Relaxed structures from a DFT study of these cases:
- cleavage on the (111) plane of Ir (Fm-3m)
- the (111) surface of Ir (Fm-3m); cut between atomic planes 2.22 Å apart

They can include metastable forms, forms that only their symmetry keeps from distorting, and reference structures, such as a clean host or a free molecule. Many lattices were held, and may come from another functional. Learned potentials proposed many of the starting structures, and made any amorphous part.

A slab (7 Ir atoms), relaxed in r2SCAN with the first atom held:
7
Lattice="2.7177 0 0 1.3589 2.3536 0 0 0 25.8" pbc="T T F"
Ir 1.356 0.785 12.907
Ir 1.356 0.785 6.309
Ir 2.715 1.569 8.472
Ir 2.715 0 10.678
Ir 2.715 1.569 15.136
Ir 2.715 0 17.342
Ir 1.356 0.785 19.505
